Relaxed surfaces of C4Al4Si (Pnnm)

Miller indices refer to the conventional cell with roughly a = 5.7 Å, b = 21.6 Å, c = 3.3 Å. A slab's termination, or an adsorbate's site, needn't be the most stable one. Unless it was free, the lattice is the bulk crystal's, which may come from another functional.

A (010) slab (16 Al, 16 C and 4 Si atoms), relaxed in r2SCAN with the first 20 atoms held:
36
Lattice="3.2646 0 0 0 5.6887 0 0 0 33.7033" pbc="T T F"
Al 0 1.903 11.511
Al 1.632 4.736 11.467
C 0 0 12.488
C 1.632 2.844 12.488
Al 1.632 0.953 13.509
Al 0 3.785 13.464
C 1.632 1.021 15.446
C 0 3.725 15.396
Si 1.632 2.845 15.92
Al 0 5.675 15.883
Al 1.632 0.956 17.784
C 1.632 2.853 17.822
C 0 0.008 17.977
Al 0 3.801 18.016
Si 0 0 19.879
Al 1.632 2.831 19.916
C 1.632 0.881 20.403
C 0 3.866 20.353
Al 1.632 0.941 22.335
Al 0 3.797 22.29
Al 0 1.903 6.807
Al 1.632 4.739 6.783
C 0 0.013 6.914
C 1.632 2.85 7.075
Al 0 0.014 8.942
Si 1.632 2.863 8.974
C 0 1.971 9.565
C 1.632 4.663 9.555
C 0 0.003 23.351
C 1.632 2.847 23.364
Al 0 1.889 24.298
Al 1.632 4.749 24.315
C 0 1.804 26.296
C 1.632 4.782 26.33
Al 1.632 2.813 26.525
Si 0 5.679 26.64

A (100) slab (32 Al, 32 C and 8 Si atoms), relaxed in r2SCAN:
72
Lattice="3.2646 0 0 0 21.6472 0 0 0 24.4961" pbc="T T F"
Al 0 16.739 7.032
C 0 13.709 7.149
C 0 18.708 7.164
Al 0 11.85 7.269
Al 0 20.563 7.37
C 1.632 5.399 7.828
Si 1.632 14.273 7.832
C 1.632 16.195 7.853
Al 1.632 3.433 8.053
Si 1.632 7.158 8.102
C 1.632 10.865 8.087
Al 1.632 18.363 8.163
C 1.632 21.576 8.172
C 0 7.872 8.674
C 0 2.928 8.913
Al 0 5.234 8.851
Al 0 9.879 8.853
Al 0 0.949 8.966
Al 1.632 11.912 9.844
C 1.632 13.86 9.836
Al 1.632 16.018 9.814
Al 1.632 20.673 10.03
C 1.632 18.754 10.135
Si 0 3.428 10.81
C 0 5.32 10.758
Al 0 7.399 10.757
C 0 10.823 10.805
C 0 16.317 10.823
C 0 0.033 10.919
Al 0 14.231 10.852
Si 0 18.2 10.925
C 1.632 2.916 11.645
C 1.632 7.862 11.706
Al 1.632 9.833 11.701
Al 1.632 0.967 11.836
Al 1.632 5.482 11.766
Al 0 11.791 12.66
Al 0 16.305 12.73
C 0 18.686 12.79
Al 0 20.657 12.795
C 0 13.739 12.851
Al 1.632 3.407 13.644
Si 1.632 7.376 13.571
C 1.632 10.857 13.577
C 1.632 -0.001 13.691
C 1.632 5.493 13.673
Si 1.632 14.252 13.686
C 1.632 16.144 13.738
Al 1.632 18.223 13.739
C 0 7.93 14.362
Al 0 9.849 14.466
Al 0 1.088 14.653
C 0 3.037 14.66
Al 0 5.194 14.682
Al 1.632 11.772 15.53
C 1.632 13.752 15.583
Al 1.632 16.058 15.645
Al 1.632 20.703 15.643
C 1.632 18.696 15.822
Al 0 7.54 16.333
C 0 10.753 16.325
C 0 0.041 16.409
Al 0 14.256 16.443
Si 0 17.982 16.394
C 0 5.372 16.643
Si 0 3.45 16.664
C 0 16.223 16.668
Al 1.632 9.739 17.126
Al 1.632 1.027 17.227
C 1.632 2.885 17.347
C 1.632 7.884 17.332
Al 1.632 5.915 17.464

A (101) slab (64 Al, 64 C and 16 Si atoms), relaxed in r2SCAN:
144
Lattice="6.5589 0 0 0 21.6472 0 0 0 24.3689" pbc="T T F"
C 0.089 13.956 7.105
Al 3.298 16.196 7.11
Al 0.018 16.274 7.11
C 3.369 18.515 7.105
C 3.229 13.955 7.186
C 6.509 18.516 7.186
Al 0.048 12.072 7.264
Al 3.28 12.073 7.283
Al 0.001 20.398 7.283
Al 3.328 20.399 7.264
C 4.934 5.314 7.672
C 1.655 5.509 7.672
Al 1.663 3.531 7.851
Al 4.942 7.292 7.851
Si 4.939 3.543 8.017
Si 1.66 7.281 8.017
C 4.949 11.031 8.047
C 1.669 21.44 8.047
C 1.663 11.017 8.059
Si 1.63 14.324 8.056
Al 4.967 14.281 8.053
C 1.656 16.184 8.073
C 4.936 16.287 8.073
Si 4.91 18.147 8.056
Al 1.687 18.189 8.053
C 4.943 21.454 8.059
C 6.537 2.862 8.546
C 3.258 7.961 8.546
C 3.341 2.892 8.687
Al 0.017 5.415 8.667
Al 3.296 5.409 8.667
C 0.061 7.932 8.687
Al 0.023 0.857 8.761
Al 3.311 0.861 8.784
Al 0.032 9.963 8.784
Al 3.302 9.966 8.761
Al 1.654 11.873 9.915
Al 4.965 11.909 9.908
Al 1.685 20.561 9.908
Al 4.934 20.598 9.915
C 1.589 13.802 9.997
Al 4.951 16.132 9.974
Al 1.672 16.339 9.974
C 4.869 18.669 9.997
C 5.023 13.834 10.057
C 1.743 18.637 10.057
Al 0.056 3.384 10.59
Si 3.29 3.422 10.648
C 3.301 5.336 10.561
C 0.021 5.487 10.561
Si 0.01 7.401 10.648
Al 3.335 7.44 10.59
C 3.313 -0.001 10.793
C 0.034 10.825 10.793
C 3.311 10.836 10.797
C 0.032 21.635 10.797
Al 3.297 14.241 10.913
Si 0.034 14.289 10.941
Al 0.018 18.23 10.913
Si 3.313 18.182 10.941
C 0.036 16.176 10.954
C 3.315 16.295 10.954
C 1.727 2.901 11.546
C 4.896 2.957 11.464
Al 4.948 5.268 11.541
Al 1.669 5.556 11.541
C 1.616 7.866 11.464
C 5.006 7.923 11.546
Al 1.678 0.947 11.674
Al 4.951 0.993 11.665
Al 1.671 9.831 11.665
Al 4.958 9.877 11.674
Al 0.036 11.77 12.695
Al 3.322 11.816 12.704
Al 0.042 20.654 12.704
Al 3.315 20.7 12.695
C 6.546 13.724 12.823
Al 3.325 16.091 12.828
Al 0.045 16.38 12.828
C 3.267 18.746 12.823
C 3.377 13.781 12.905
C 0.097 18.69 12.905
Si 1.68 3.465 13.428
C 1.678 5.352 13.415
C 4.957 5.472 13.415
Si 4.96 7.358 13.428
Al 4.976 3.417 13.456
Al 1.696 7.407 13.456
C 1.68 0.001 13.576
C 4.961 0.012 13.572
C 1.682 10.812 13.572
C 4.959 10.822 13.576
Si 4.983 14.246 13.721
Si 1.703 18.225 13.721
Al 1.658 14.207 13.779
C 4.972 16.16 13.808
C 1.693 16.311 13.808
Al 4.937 18.264 13.779
C 3.25 3.01 14.312
C 6.529 7.814 14.312
C 0.124 2.978 14.372
Al 3.321 5.308 14.395
Al 0.042 5.515 14.395
C 3.404 7.845 14.372
Al 0.06 1.05 14.454
Al 3.308 1.086 14.461
Al 0.029 9.738 14.461
Al 3.339 9.774 14.454
Al 1.691 11.681 15.608
Al 4.962 11.684 15.585
Al 1.682 20.787 15.585
Al 4.97 20.79 15.608
C 4.932 13.716 15.682
Al 1.697 16.238 15.702
Al 4.976 16.233 15.702
C 1.653 18.755 15.682
C 1.735 13.686 15.823
C 5.015 18.785 15.823
C 0.05 0.193 16.31
C 3.324 0.207 16.322
Si 0.084 3.5 16.313
Al 3.306 3.458 16.316
C 0.057 5.36 16.296
C 3.337 5.463 16.296
Si 3.363 7.323 16.313
Al 0.027 7.366 16.316
C 0.044 10.617 16.322
C 3.33 10.63 16.31
Si 3.334 14.366 16.352
Si 0.054 18.105 16.352
Al 0.051 14.355 16.518
Al 3.33 18.116 16.518
C 3.339 16.138 16.697
C 0.059 16.333 16.697
Al 1.666 1.248 17.105
Al 4.992 1.249 17.086
Al 1.713 9.575 17.086
Al 4.945 9.575 17.105
C 5.044 3.131 17.183
C 1.764 7.693 17.183
C 1.624 3.132 17.264
Al 4.975 5.373 17.259
Al 1.696 5.451 17.259
C 4.904 7.692 17.264

A (001) slab (64 Al, 64 C and 16 Si atoms), relaxed in r2SCAN:
144
Lattice="5.6887 0 0 0 21.6472 0 0 0 25.3461" pbc="T T F"
C 1.78 2.914 6.804
C 5.636 5.365 6.827
Al 1.871 5.746 6.845
Al 3.817 15.901 6.845
C 0.052 16.282 6.827
C 3.909 18.734 6.804
C 1.817 7.809 7.041
C 3.872 13.838 7.041
Al 1.596 1.042 7.083
Si 0.188 3.606 7.137
Al 5.607 7.31 7.09
Al 0.082 14.338 7.09
Si 5.501 18.041 7.137
Al 4.093 20.605 7.083
C 0 0 7.203
Al 1.618 9.731 7.177
C 0 10.824 7.227
Al 4.071 11.916 7.177
Al 2.759 3.422 8.427
Al 2.93 18.226 8.427
C 2.778 5.49 8.51
C 2.911 16.157 8.51
C 2.844 0 8.551
Al 4.739 1.04 8.581
C 4.755 3.026 8.572
Al 4.67 5.347 8.568
C 4.554 7.88 8.586
Al 4.691 9.808 8.61
C 2.844 10.824 8.583
Al 0.997 11.84 8.61
C 1.135 13.767 8.586
Al 1.018 16.3 8.568
C 0.933 18.621 8.572
Al 0.95 20.608 8.581
Si 2.769 7.392 8.65
Si 2.919 14.255 8.65
Al 1.871 1.011 10.185
C 1.793 2.974 10.168
Al 1.856 5.233 10.183
C 5.638 5.343 10.222
Al 5.652 7.407 10.205
Al 0.037 14.241 10.205
C 0.051 16.305 10.222
Al 3.832 16.414 10.183
C 3.896 18.673 10.168
Al 3.818 20.636 10.185
C 0 0 10.271
Si 5.652 3.443 10.256
C 1.906 7.924 10.26
Al 1.871 9.864 10.277
C 0 10.824 10.332
Al 3.817 11.783 10.277
C 3.783 13.724 10.26
Si 0.037 18.204 10.256
C 2.844 0 11.812
Al 4.745 0.955 11.848
Al 2.833 3.387 11.83
C 2.793 5.484 11.83
C 2.895 16.164 11.83
Al 2.856 18.26 11.83
Al 0.944 20.692 11.848
C 4.774 2.895 11.85
Al 4.696 5.583 11.87
Si 2.789 7.388 11.867
C 4.626 7.848 11.866
Al 4.743 9.796 11.889
C 2.844 10.824 11.861
Al 0.946 11.851 11.889
C 1.063 13.8 11.866
Si 2.9 14.259 11.867
Al 0.992 16.064 11.87
C 0.915 18.752 11.85
C 0 0 13.485
Al 1.899 1.027 13.457
C 1.782 2.976 13.48
Si 5.633 3.435 13.479
Al 1.852 5.24 13.476
C 5.638 5.34 13.516
Al 5.677 7.436 13.516
C 1.93 7.928 13.496
Al 1.9 9.868 13.498
C 0 10.824 13.534
Al 3.788 11.779 13.498
C 3.759 13.719 13.496
Al 0.012 14.211 13.516
C 0.051 16.307 13.516
Al 3.837 16.407 13.476
Si 0.055 18.212 13.479
C 3.907 18.671 13.48
Al 3.79 20.62 13.457
C 2.844 0 15.014
Al 4.716 0.959 15.069
C 4.75 2.9 15.086
Al 2.808 3.417 15.141
C 2.794 5.481 15.124
Si 2.807 7.38 15.09
C 2.844 10.824 15.075
Si 2.881 14.267 15.09
C 2.895 16.166 15.124
Al 2.881 18.23 15.141
C 0.938 18.747 15.086
Al 0.973 20.688 15.069
Al 4.701 5.591 15.164
C 4.637 7.849 15.178
Al 4.715 9.813 15.161
Al 0.974 11.835 15.161
C 1.051 13.798 15.178
Al 0.988 16.057 15.164
Al 1.847 1.016 16.736
Si 5.614 3.432 16.696
Si 0.075 18.215 16.696
Al 3.842 20.631 16.736
C 0 0 16.763
C 1.71 2.943 16.76
C 5.622 5.334 16.836
Al 1.826 5.477 16.778
C 1.911 7.798 16.774
Al 1.895 9.784 16.765
C 0 10.824 16.795
Al 3.794 11.863 16.765
C 3.778 13.849 16.774
Al 3.863 16.17 16.778
C 0.066 16.313 16.836
C 3.979 18.704 16.76
Al 5.603 7.402 16.919
Al 0.086 14.245 16.919
C 2.844 0 18.119
C 2.844 10.824 18.143
Al 4.462 1.093 18.17
Si 3.032 7.217 18.209
Si 2.657 14.43 18.209
Al 1.227 20.554 18.17
C 4.661 3.015 18.305
Al 2.763 3.514 18.256
Al 4.44 9.782 18.263
Al 1.248 11.866 18.263
Al 2.926 18.133 18.256
C 1.027 18.633 18.305
Al 4.716 5.077 18.501
C 2.792 5.458 18.519
C 4.624 7.91 18.542
C 1.064 13.737 18.542
C 2.897 16.189 18.519
Al 0.973 16.57 18.501
